Relaxed structures from a DFT study of an O vacancy holding one H in amorphous In-Ga-Zn oxide (In:Ga:Zn = 3:1:2)

They can include metastable forms and reference structures, such as a clean host or a free molecule. Learned potentials proposed many of the starting structures, and made any amorphous part.

A periodic cell (Ga12HIn36O95Zn24, charge +1), relaxed in HSE06:
168
Lattice="12.8635 0 0 0 12.8635 0 0 0 12.8635" pbc="T T T"
In 9.896 7.776 0.067
Ga 12.077 9.961 0.108
In 3.69 12.23 0.221
O 6.487 1.448 0.315
Zn 3.115 5.755 0.282
O 12.014 8.025 0.361
Zn 4.164 8.814 0.387
O 10.136 9.834 0.438
O 10.942 3.358 0.507
In 12.789 4.631 0.469
O 6.146 8.833 0.452
O 1.399 3.257 0.737
O 4.389 4.098 0.796
O 1.251 6.369 0.812
O 3.525 1.252 1.021
O 3.027 10.334 0.962
Zn 8.381 1.483 1.083
In 6.965 10.646 1.243
O 7.915 3.478 1.317
In 6.302 6.793 1.288
O 4.186 7.057 1.292
In 9.621 4.76 1.414
O 8.519 6.797 1.538
O 8.537 12.053 1.45
O 0.128 0.634 1.601
O 5.337 11.884 1.589
Zn 11.649 2.069 1.738
O 12.832 10.485 1.743
Zn 1.85 1.822 1.938
O 11.546 5.523 2.033
In 5.489 1.016 2.104
Ga 1.729 10.186 2.241
In 12.639 7.363 2.28
Zn 10.136 10.12 2.404
O 9.937 1.269 2.512
Ga 4.476 4.268 2.605
O 8.091 9.504 2.665
O 6.106 5.283 2.863
O 10.655 8.291 2.929
Ga 8.888 7.807 3.038
O 1.665 8.496 2.979
Ga 8.976 12.63 3.118
In 3.349 7.23 3.229
O 5.015 2.652 3.31
In 12.555 12.246 3.264
O 7.334 1.276 3.378
In 7.406 3.445 3.384
O 3.094 5.16 3.363
O 12.143 2.959 3.459
O 9.485 4.062 3.501
O 1.659 11.512 3.555
O 10.6 11.595 3.55
O 2.117 2.067 3.787
O 5.139 7.765 4.027
In 11.475 4.964 4.203
O 0.127 6.563 4.16
In 10.407 2.136 4.407
O 7.976 11.761 4.415
O 7.961 7.421 4.518
Zn 7.45 9.868 4.511
Zn 3.774 1.921 4.695
Zn 1.693 5.389 4.687
H 10.205 9.266 4.666
Ga 0.636 2.338 4.779
O 12.439 0.711 4.921
In 6.351 6.14 4.919
Ga 2.651 11.583 5.106
O 4.034 12.799 5.083
O 6.77 4.066 5.231
Zn 7.435 0.519 5.307
In 0.935 8.407 5.296
O 9.534 9.569 5.3
O 0.45 4.181 5.44
O 2.621 7.049 5.386
O 10.434 6.177 5.612
O 2.913 9.823 5.631
Zn 9.714 11.61 5.647
O 9.398 0.838 5.671
In 4.489 8.485 5.933
O 10.734 3.407 6.007
O 6.258 9.598 5.959
In 9.035 7.75 6.337
O 4.33 2.453 6.508
O 1.262 1.997 6.622
O 5.254 6.646 6.639
O 1.802 11.941 6.735
O 7.933 6 6.804
Zn 12.031 9.71 6.834
Zn 11.794 6.667 6.86
O 6.576 0.841 7.032
In 6.315 3.113 6.968
In 0.068 0.168 7.127
In 4.479 0.23 7.088
In 9.494 4.718 7.112
O 11.286 11.539 7.053
In 12.485 3.536 7.298
O 0.73 7.029 7.34
O 8.484 11.354 7.33
Zn 2.763 6.494 7.373
Zn 9.868 1.664 7.487
O 10.73 8.301 7.514
O 8.423 3.014 7.775
In 6.831 10.14 7.821
In 2.718 2.876 7.904
In 2.498 10.297 7.891
O 4.574 11.165 7.914
O 11.756 1.673 7.998
O 3.426 8.364 7.998
O 11.361 5.145 8.057
O 7.874 8.364 8.221
In 6.555 6.432 8.264
O 3.165 4.878 8.411
Ga 9.973 11.57 8.43
O 0.467 9.697 8.493
Ga 7.525 0.141 8.589
O 6.165 4.252 8.697
O 3.57 1.083 8.767
O 9.336 0.372 8.933
O 0.922 3.53 8.95
Ga 0.327 7.898 8.928
O 6.706 11.527 9.346
In 9.749 8.304 9.438
O 0.334 12.625 9.353
O 9.156 6.072 9.455
Zn 7.571 3.097 9.578
O 10.425 10.419 9.774
O 6.801 1.284 9.893
O 5.37 6.559 9.934
O 1.679 7.123 9.932
O 2.892 10.971 9.924
Ga 4.845 11.169 9.862
In 12.786 1.936 9.981
Zn 4.552 4.74 9.98
Zn 1.616 5.059 9.994
O 11.704 7.507 10.014
In 3.845 7.946 10.036
Zn 12.436 10.854 9.967
Zn 2.177 0.01 10.129
O 11.043 3.327 10.111
Zn 4.85 1.401 10.197
In 11.127 5.4 10.185
O 5.344 9.444 10.328
O 1.953 1.801 10.871
O 4.872 3.06 11.133
In 8.128 5.841 11.214
O 8.162 3.642 11.305
O 8.555 8.126 11.291
O 4.816 12.48 11.269
O 2.978 4.96 11.387
O 0.012 5.375 11.38
Zn 6.946 9.289 11.397
O 0.276 9.577 11.456
Zn 6.892 0.168 11.648
In 10.093 2.452 11.628
Zn 2.082 10.252 11.596
O 12.035 1.41 11.817
In 0.749 7.406 11.843
O 2.901 8.442 11.83
O 7.542 11.108 12.046
O 8.985 0.819 12.15
O 1.714 12.166 12.2
In 3.005 2.949 12.255
O 9.968 5.791 12.294
O 11.646 11.663 12.269
In 9.55 11.69 12.361
O 6.559 5.642 12.475
Ga 0.091 0.085 12.634
In 6.335 3.531 12.632

A periodic cell (Ga12HIn36O95Zn24, charge +1), relaxed in r2SCAN:
168
Lattice="12.8635 0 0 0 12.8635 0 0 0 12.8635" pbc="T T T"
Ga 12.001 9.958 0.117
Zn 3.149 5.788 0.239
O 10.115 9.816 0.232
In 3.685 12.259 0.195
O 6.46 1.433 0.293
O 12.02 8.007 0.346
Zn 4.166 8.797 0.324
O 6.114 8.862 0.334
In 12.774 4.615 0.424
O 10.915 3.354 0.502
O 1.404 3.263 0.696
O 4.377 4.115 0.76
O 1.279 6.356 0.783
O 3.001 10.315 0.835
O 3.497 1.297 0.973
Zn 8.335 1.313 1.226
In 6.942 10.679 1.186
O 7.958 3.434 1.274
In 6.361 6.886 1.317
O 4.208 7.079 1.285
In 9.602 4.801 1.374
O 8.552 12.05 1.373
O 8.579 6.883 1.515
O 0.145 0.683 1.564
O 0.021 10.557 1.65
O 5.286 11.9 1.598
Zn 11.611 2.077 1.74
Zn 1.847 1.869 1.922
O 11.553 5.498 2.002
In 5.433 1.062 2.092
Ga 1.732 10.158 2.148
In 12.663 7.314 2.234
O 10.062 1.017 2.587
Ga 4.462 4.293 2.569
O 7.809 9.487 2.655
O 6.099 5.303 2.834
Ga 8.941 8.047 2.963
O 10.77 8.224 2.98
O 1.66 8.497 2.962
Ga 9.355 12.14 2.985
In 3.352 7.226 3.208
In 12.641 12.291 3.202
O 7.251 1.401 3.279
O 4.895 2.678 3.317
In 7.413 3.515 3.337
O 3.058 5.16 3.319
O 12.156 2.957 3.45
O 1.752 11.513 3.444
O 9.503 4.014 3.455
O 10.878 11.374 3.717
O 2.077 1.934 3.786
O 5.138 7.782 4.035
In 11.421 4.942 4.171
O 0.147 6.519 4.156
Zn 11.133 9.517 4.34
O 8.099 11.821 4.316
In 10.431 2.034 4.422
O 8.005 7.404 4.392
Zn 7.459 9.938 4.513
Zn 3.724 1.964 4.716
Zn 1.711 5.346 4.68
Ga 0.626 2.311 4.791
O 12.382 0.728 4.93
In 6.389 6.176 4.896
Ga 2.744 11.523 4.971
Zn 7.504 0.638 5.084
O 3.993 12.803 5.116
O 6.761 4.092 5.204
In 0.9 8.298 5.273
O 9.417 9.646 5.309
O 2.642 7.008 5.381
O 0.537 4.122 5.467
O 10.404 6.211 5.579
O 2.823 9.788 5.607
O 9.376 0.865 5.786
Zn 9.547 11.629 5.782
O 10.75 3.477 5.923
In 4.503 8.539 5.914
O 6.221 9.713 5.954
H 0.792 11.006 6.104
In 8.987 7.831 6.232
O 1.397 11.7 6.44
O 4.303 2.452 6.516
O 1.279 1.874 6.652
O 7.883 6.063 6.702
O 5.212 6.641 6.659
O 6.629 0.879 6.904
In 6.306 3.126 6.933
Zn 11.702 6.694 6.859
Zn 11.847 9.738 6.904
In 9.45 4.765 7.039
In 4.588 0.255 7.085
O 11.201 11.59 7.13
In 12.779 0.256 7.161
Zn 3.197 6.358 7.224
O 0.6 7.226 7.201
In 12.448 3.615 7.276
Zn 9.808 1.716 7.548
O 10.644 8.333 7.525
O 8.405 11.42 7.47
O 8.407 3.074 7.756
O 4.364 11.168 7.83
O 3.438 8.325 7.944
In 6.748 10.122 7.885
In 2.444 10.213 7.927
O 11.681 1.79 8.026
In 2.685 2.823 7.958
O 11.302 5.193 8.06
O 7.818 8.375 8.204
In 6.621 6.442 8.284
O 3.199 4.846 8.403
O 0.385 9.752 8.444
Ga 7.517 0.18 8.512
Ga 9.933 11.633 8.539
O 6.154 4.278 8.667
O 3.572 1.017 8.76
O 0.888 3.609 8.906
Ga 0.255 7.93 8.888
O 9.312 0.441 9.021
O 6.49 11.671 9.219
O 0.31 12.658 9.307
O 9.023 6.066 9.371
In 9.667 8.319 9.433
Zn 7.563 3.144 9.557
O 6.792 1.335 9.829
Ga 4.732 11.206 9.823
Zn 1.614 5.113 9.946
O 1.625 7.153 9.853
O 10.355 10.459 9.864
O 2.813 10.943 9.933
In 12.754 2.034 9.995
Zn 4.575 4.732 9.973
O 5.402 6.553 9.954
O 11.638 7.53 9.989
In 3.835 7.91 9.995
Zn 2.139 0.04 10.135
O 10.983 3.353 10.132
O 5.353 9.461 10.121
Zn 12.397 10.928 10.076
Zn 4.852 1.405 10.184
In 11.054 5.424 10.2
O 1.963 1.899 10.743
O 4.878 3.068 11.109
In 8.037 5.877 11.183
O 8.452 8.115 11.229
O 4.762 12.499 11.235
O 8.129 3.666 11.286
O 2.988 5.013 11.334
O 0.004 5.383 11.335
Zn 6.879 9.313 11.33
O 0.264 9.577 11.446
Zn 6.919 0.225 11.604
In 10.021 2.44 11.645
Zn 2.056 10.254 11.651
O 12.031 1.452 11.822
In 0.738 7.415 11.815
O 2.899 8.405 11.784
O 7.462 11.139 11.947
O 1.715 12.237 12.133
O 8.943 0.788 12.155
In 3.01 2.976 12.22
O 9.943 5.81 12.207
In 9.534 11.627 12.231
O 11.681 11.673 12.152
O 6.547 5.653 12.535
Ga 0.074 0.1 12.617
In 6.353 3.525 12.641
In 9.88 7.806 12.857

A periodic cell (Ga12HIn36O95Zn24, charge +1), relaxed in HSE06:
168
Lattice="12.8635 0 0 0 12.8635 0 0 0 12.8635" pbc="T T T"
In 9.872 7.814 0.012
Ga 11.997 9.959 0.127
Zn 3.133 5.784 0.243
O 10.114 9.815 0.249
In 3.681 12.262 0.19
O 6.466 1.459 0.293
O 12.011 8.008 0.346
Zn 4.158 8.796 0.333
In 12.776 4.617 0.407
O 6.114 8.866 0.351
O 10.924 3.351 0.503
O 1.408 3.28 0.69
O 4.386 4.119 0.756
O 1.259 6.362 0.758
O 3.011 10.327 0.849
O 3.496 1.295 0.957
Zn 8.328 1.346 1.25
In 6.925 10.683 1.209
O 7.949 3.47 1.274
In 6.347 6.867 1.282
O 4.208 7.077 1.292
In 9.613 4.801 1.367
O 8.533 12.056 1.411
O 8.549 6.893 1.508
O 0.135 0.679 1.566
O 5.291 11.929 1.585
O 0.029 10.549 1.655
Zn 11.611 2.084 1.759
Zn 1.847 1.876 1.911
O 11.562 5.487 1.986
In 5.431 1.085 2.069
In 12.657 7.299 2.221
Ga 1.736 10.147 2.152
O 10.053 1.036 2.607
Ga 4.466 4.3 2.562
O 7.791 9.498 2.674
O 6.096 5.314 2.832
O 1.665 8.478 2.944
Ga 8.905 8.043 2.959
O 10.737 8.199 2.954
Ga 9.358 12.164 3.006
In 3.353 7.227 3.216
In 12.659 12.287 3.201
O 7.241 1.435 3.279
O 4.878 2.677 3.296
In 7.427 3.541 3.335
O 3.065 5.17 3.311
O 9.504 4.038 3.437
O 12.156 2.969 3.466
O 1.749 11.494 3.456
O 10.889 11.387 3.698
O 2.072 1.938 3.778
O 0.129 6.504 4.138
O 5.118 7.783 4.057
In 11.405 4.941 4.155
Zn 11.103 9.517 4.283
O 8.112 11.834 4.334
In 10.467 2.017 4.438
O 7.995 7.401 4.404
Zn 7.466 9.953 4.536
Zn 3.725 1.953 4.702
Zn 1.699 5.342 4.661
Ga 0.638 2.308 4.799
O 12.389 0.729 4.917
In 6.379 6.187 4.89
Ga 2.739 11.521 4.983
Zn 7.515 0.656 5.083
O 3.979 12.803 5.135
O 6.76 4.109 5.197
In 0.881 8.27 5.278
O 9.422 9.635 5.313
O 2.624 7.005 5.377
O 0.571 4.099 5.496
O 10.4 6.195 5.569
O 2.842 9.796 5.624
O 9.384 0.875 5.783
Zn 9.557 11.627 5.789
O 10.76 3.478 5.905
In 4.505 8.549 5.921
O 6.216 9.717 5.977
H 0.795 10.98 6.101
In 8.995 7.816 6.225
O 1.381 11.683 6.436
O 4.311 2.462 6.502
O 5.219 6.653 6.649
O 1.289 1.843 6.65
O 7.897 6.064 6.724
O 6.621 0.89 6.912
In 6.303 3.139 6.92
Zn 11.682 6.675 6.877
Zn 11.832 9.728 6.939
In 9.447 4.747 6.999
In 4.582 0.273 7.089
O 11.207 11.593 7.124
In 12.788 0.25 7.167
Zn 3.205 6.366 7.224
O 0.588 7.2 7.2
In 12.446 3.608 7.275
O 10.63 8.309 7.518
O 8.411 11.418 7.467
Zn 9.809 1.712 7.555
O 8.408 3.078 7.741
O 4.341 11.205 7.843
In 2.683 2.827 7.926
In 6.786 10.115 7.886
In 2.455 10.217 7.923
O 11.692 1.787 8.017
O 11.277 5.158 8.05
O 3.442 8.335 7.952
O 7.82 8.364 8.213
In 6.608 6.444 8.274
O 3.193 4.831 8.384
O 0.41 9.732 8.434
Ga 7.509 0.177 8.511
Ga 9.935 11.63 8.532
O 6.162 4.281 8.649
O 3.579 1.056 8.752
O 0.891 3.59 8.896
Ga 0.278 7.914 8.878
O 9.304 0.429 9.01
O 6.493 11.656 9.202
O 0.31 12.653 9.301
O 9.059 6.079 9.413
In 9.678 8.3 9.433
Zn 7.557 3.142 9.55
O 6.798 1.323 9.838
O 10.395 10.418 9.795
Ga 4.731 11.204 9.817
Zn 1.616 5.104 9.943
O 5.368 6.558 9.911
O 1.63 7.149 9.864
O 2.81 10.937 9.931
In 12.764 2.029 9.993
Zn 4.564 4.733 9.962
O 11.655 7.513 9.963
In 3.839 7.935 9.998
Zn 2.135 0.034 10.141
O 5.354 9.471 10.146
Zn 12.399 10.899 10.053
Zn 4.854 1.406 10.188
O 11.001 3.349 10.152
In 11.058 5.415 10.185
O 1.954 1.884 10.767
O 4.881 3.074 11.11
In 8.075 5.871 11.202
O 8.472 8.12 11.236
O 4.749 12.496 11.229
O 8.139 3.666 11.279
O 2.978 4.994 11.338
O 12.853 5.386 11.33
Zn 6.892 9.325 11.353
O 0.254 9.578 11.456
Zn 6.934 0.234 11.618
Zn 2.051 10.249 11.647
In 10.041 2.439 11.652
O 12.033 1.436 11.804
In 0.714 7.415 11.803
O 2.902 8.409 11.78
O 7.478 11.153 11.983
O 1.708 12.226 12.146
O 8.963 0.806 12.196
In 3.01 2.978 12.214
O 9.95 5.819 12.238
O 11.657 11.674 12.188
In 9.529 11.654 12.338
O 6.548 5.658 12.498
Ga 0.068 0.093 12.618
In 6.357 3.537 12.626

A periodic cell (Ga12HIn36O95Zn24, charge +1), relaxed in r2SCAN:
168
Lattice="12.8635 0 0 0 12.8635 0 0 0 12.8635" pbc="T T T"
In 9.903 7.762 0.023
Ga 12.041 9.915 0.123
Zn 3.16 5.797 0.204
O 10.159 9.773 0.216
In 3.736 12.228 0.2
O 6.508 1.414 0.315
Zn 4.218 8.751 0.277
In 12.8 4.566 0.433
O 12.037 7.947 0.351
O 6.16 8.797 0.358
O 10.958 3.277 0.567
O 1.434 3.24 0.745
O 4.376 4.131 0.749
O 1.277 6.306 0.797
O 3.057 10.273 0.758
O 3.562 1.275 0.96
Zn 8.348 1.279 1.159
In 6.973 10.634 1.195
O 7.942 3.461 1.318
In 6.38 6.837 1.299
O 4.224 7.048 1.276
O 0.187 0.632 1.435
In 9.633 4.76 1.377
O 8.584 11.998 1.355
O 8.609 6.831 1.536
O 5.332 11.87 1.595
Zn 11.555 1.865 1.719
O 0.078 10.484 1.651
Zn 1.882 1.746 1.861
In 5.476 1.015 2.119
O 11.616 5.399 2.112
Ga 1.834 10.157 2.13
In 12.695 7.308 2.238
O 9.886 1.095 2.511
Ga 4.403 4.31 2.555
O 7.817 9.447 2.669
O 6.053 5.324 2.855
O 1.692 8.497 2.942
Ga 8.937 8.013 2.987
O 10.767 8.191 2.986
Ga 9.341 12.164 2.978
In 12.733 12.251 3.08
In 3.369 7.234 3.195
O 4.95 2.714 3.269
In 7.296 3.508 3.341
O 3.02 5.175 3.339
O 1.935 11.59 3.281
O 7.22 1.393 3.4
O 9.537 4.029 3.466
O 2.166 1.995 3.714
O 10.907 11.457 3.672
O 12.173 1.694 3.782
O 5.115 7.828 4.053
O 0.074 6.659 4.218
In 11.286 5.157 4.278
Zn 11.126 9.546 4.309
O 8.103 11.816 4.316
In 10.17 2.149 4.377
O 8.022 7.348 4.413
Zn 7.451 9.949 4.499
Zn 1.618 5.455 4.641
Zn 3.828 1.89 4.655
Ga 0.749 2.372 4.721
In 6.357 6.199 4.92
O 3.966 12.786 5.036
O 0.31 4.154 5.138
Ga 2.437 11.705 5.101
Zn 7.439 0.562 5.175
O 6.759 4.103 5.235
O 0.338 12.205 5.229
In 0.908 8.426 5.299
O 9.42 9.653 5.283
O 2.608 7.047 5.375
H 12.776 11.34 5.384
O 10.337 6.294 5.718
O 2.653 9.878 5.655
O 9.386 0.851 5.777
Zn 9.571 11.623 5.781
O 10.681 3.534 5.895
In 4.429 8.629 5.892
O 6.258 9.633 5.945
In 8.916 7.888 6.283
O 1.166 1.986 6.51
O 4.27 2.451 6.482
O 5.162 6.691 6.643
O 7.848 6.079 6.753
In 6.294 3.064 6.937
Zn 11.864 9.759 6.929
O 6.54 0.819 6.953
Zn 11.683 6.758 6.962
O 2.164 12.154 7.023
In 4.372 0.154 7.07
In 12.428 3.529 7.165
In 9.427 4.806 7.192
Zn 3.178 6.407 7.209
O 0.59 7.313 7.199
O 11.234 11.607 7.19
In 0.178 0.098 7.337
O 8.414 11.424 7.437
Zn 9.85 1.67 7.553
O 10.608 8.394 7.559
O 8.428 3.039 7.763
In 2.719 2.856 7.9
O 3.432 8.372 7.941
In 6.738 10.158 7.87
O 4.645 11.086 7.923
O 11.759 1.675 7.952
O 11.394 5.147 8.04
In 2.505 10.301 7.955
In 6.531 6.458 8.267
O 7.792 8.386 8.257
O 3.192 4.878 8.379
Ga 7.491 0.149 8.535
O 0.392 9.809 8.49
Ga 9.924 11.634 8.549
O 6.148 4.251 8.662
O 3.579 1.091 8.794
O 0.906 3.571 8.809
Ga 0.293 7.986 8.908
O 9.301 0.441 9.016
O 9.123 6.002 9.36
O 6.698 11.573 9.413
In 9.675 8.33 9.459
O 0.335 12.655 9.455
Zn 7.566 3.115 9.554
O 6.798 1.323 9.841
O 1.632 7.126 9.835
Zn 1.629 5.085 9.891
O 10.313 10.481 9.918
Ga 4.86 11.172 9.898
In 12.765 2.038 9.969
Zn 4.576 4.714 9.979
O 5.365 6.537 9.95
O 11.662 7.522 9.982
In 3.814 7.911 9.988
O 2.915 10.953 9.965
O 10.991 3.325 10.099
Zn 12.389 10.895 10.125
Zn 2.22 0.049 10.158
Zn 4.882 1.418 10.184
In 11.123 5.402 10.18
O 5.326 9.414 10.287
O 1.925 1.899 10.799
O 4.895 3.068 11.13
In 8.108 5.811 11.171
O 8.492 8.037 11.242
O 8.163 3.617 11.293
O 2.976 4.989 11.315
O 0.039 5.328 11.333
O 4.831 12.517 11.256
Zn 6.925 9.247 11.354
O 0.308 9.528 11.462
Zn 6.938 0.158 11.594
In 10.046 2.401 11.628
Zn 2.104 10.221 11.64
O 12.012 1.424 11.779
In 0.768 7.371 11.818
O 2.884 8.312 11.804
O 7.488 11.064 11.989
O 8.965 0.734 12.113
O 11.722 11.625 12.131
O 1.776 12.213 12.118
In 3.019 2.975 12.23
O 9.998 5.751 12.24
In 9.559 11.564 12.182
Ga 0.122 0.076 12.496
O 6.586 5.625 12.5
In 6.365 3.505 12.652

A periodic cell (Ga12HIn36O95Zn24, charge +1), relaxed in HSE06:
168
Lattice="12.8635 0 0 0 12.8635 0 0 0 12.8635" pbc="T T T"
In 9.897 7.767 0.046
Ga 12.04 9.91 0.125
Zn 3.148 5.79 0.209
O 10.163 9.769 0.229
In 3.735 12.234 0.192
O 6.516 1.44 0.315
Zn 4.216 8.749 0.276
In 12.801 4.567 0.421
O 12.033 7.946 0.351
O 6.163 8.799 0.371
O 10.968 3.274 0.576
O 1.433 3.247 0.726
O 4.384 4.129 0.745
O 1.261 6.307 0.778
O 3.071 10.286 0.76
O 3.558 1.27 0.951
Zn 8.345 1.308 1.182
In 6.957 10.637 1.211
O 7.938 3.492 1.325
In 6.373 6.821 1.27
O 4.229 7.045 1.275
O 0.185 0.619 1.445
In 9.645 4.756 1.387
O 8.57 11.997 1.386
O 8.583 6.838 1.537
O 0.094 10.474 1.644
O 5.338 11.898 1.579
Zn 11.562 1.865 1.741
Zn 1.882 1.762 1.855
In 5.473 1.038 2.096
O 11.624 5.385 2.113
Ga 1.847 10.143 2.127
In 12.691 7.296 2.225
O 9.882 1.101 2.525
Ga 4.41 4.313 2.549
O 7.795 9.454 2.682
O 6.052 5.33 2.852
O 1.709 8.479 2.916
Ga 8.904 8.012 2.989
O 10.736 8.171 2.962
Ga 9.345 12.18 2.994
In 12.749 12.219 3.067
In 3.376 7.234 3.194
O 4.937 2.711 3.257
In 7.298 3.522 3.341
O 3.028 5.186 3.325
O 1.929 11.558 3.299
O 7.208 1.417 3.392
O 9.544 4.029 3.469
O 10.917 11.455 3.645
O 2.155 2.021 3.711
O 12.166 1.73 3.775
O 5.098 7.823 4.072
O 0.073 6.662 4.193
In 11.3 5.157 4.273
Zn 11.101 9.538 4.267
O 8.114 11.825 4.327
In 10.179 2.158 4.379
O 8.007 7.352 4.429
Zn 7.448 9.96 4.517
Zn 1.616 5.459 4.621
Zn 3.816 1.889 4.653
Ga 0.741 2.384 4.72
In 6.349 6.207 4.915
O 0.309 4.163 5.148
Ga 2.429 11.69 5.117
O 3.941 12.79 5.06
Zn 7.45 0.576 5.17
O 6.752 4.117 5.23
O 0.326 12.22 5.217
In 0.906 8.411 5.307
O 9.417 9.64 5.284
O 2.601 7.04 5.378
H 12.752 11.369 5.378
O 10.34 6.277 5.704
O 2.663 9.87 5.666
O 9.392 0.862 5.762
Zn 9.572 11.616 5.787
O 10.693 3.526 5.892
In 4.426 8.632 5.896
O 6.231 9.656 5.954
In 8.927 7.874 6.28
O 1.157 1.991 6.505
O 4.272 2.463 6.476
O 5.178 6.702 6.639
O 7.869 6.076 6.774
In 6.288 3.077 6.93
O 6.534 0.833 6.955
Zn 11.665 6.744 6.979
Zn 11.863 9.751 6.963
O 2.135 12.135 7.025
In 4.374 0.158 7.072
In 12.427 3.518 7.17
In 9.431 4.786 7.157
Zn 3.199 6.408 7.211
O 0.574 7.303 7.194
O 11.234 11.605 7.182
In 0.172 0.097 7.338
O 8.409 11.42 7.432
Zn 9.851 1.662 7.547
O 10.595 8.375 7.553
O 8.43 3.042 7.752
In 2.715 2.853 7.883
In 6.747 10.157 7.864
O 4.64 11.105 7.932
O 11.765 1.673 7.956
O 11.374 5.119 8.032
O 3.438 8.382 7.95
In 2.512 10.303 7.959
In 6.534 6.46 8.261
O 7.788 8.384 8.252
O 3.188 4.859 8.364
Ga 7.483 0.146 8.533
O 0.413 9.792 8.49
Ga 9.918 11.623 8.54
O 6.158 4.252 8.649
O 3.583 1.107 8.775
O 0.908 3.557 8.804
Ga 0.31 7.974 8.901
O 9.292 0.428 8.997
O 9.147 6.014 9.398
O 6.699 11.562 9.401
O 0.329 12.652 9.449
In 9.681 8.313 9.459
Zn 7.567 3.111 9.55
O 6.801 1.313 9.847
O 1.637 7.122 9.842
Zn 1.636 5.08 9.889
O 5.337 6.543 9.908
O 10.345 10.444 9.86
Ga 4.863 11.17 9.898
In 12.777 2.032 9.972
Zn 4.572 4.716 9.969
O 11.673 7.506 9.955
In 3.821 7.931 9.99
O 2.917 10.949 9.964
O 11.016 3.325 10.129
Zn 12.378 10.877 10.113
Zn 2.209 0.04 10.16
Zn 4.88 1.418 10.181
In 11.131 5.397 10.165
O 5.327 9.421 10.315
O 1.933 1.892 10.8
O 4.898 3.071 11.13
In 8.15 5.804 11.196
O 8.176 3.615 11.29
O 2.971 4.973 11.318
O 0.025 5.337 11.335
O 8.513 8.04 11.251
O 4.824 12.516 11.252
Zn 6.941 9.258 11.372
O 0.301 9.525 11.47
Zn 6.948 0.168 11.604
In 10.07 2.403 11.644
Zn 2.1 10.217 11.638
O 12.025 1.414 11.773
In 0.757 7.371 11.809
O 2.884 8.313 11.797
O 7.504 11.08 12.015
O 1.77 12.207 12.125
O 8.99 0.751 12.151
In 3.02 2.976 12.22
O 11.704 11.624 12.155
O 10.003 5.757 12.282
In 9.555 11.588 12.284
Ga 0.116 0.065 12.503
O 6.593 5.626 12.474
In 6.371 3.515 12.638
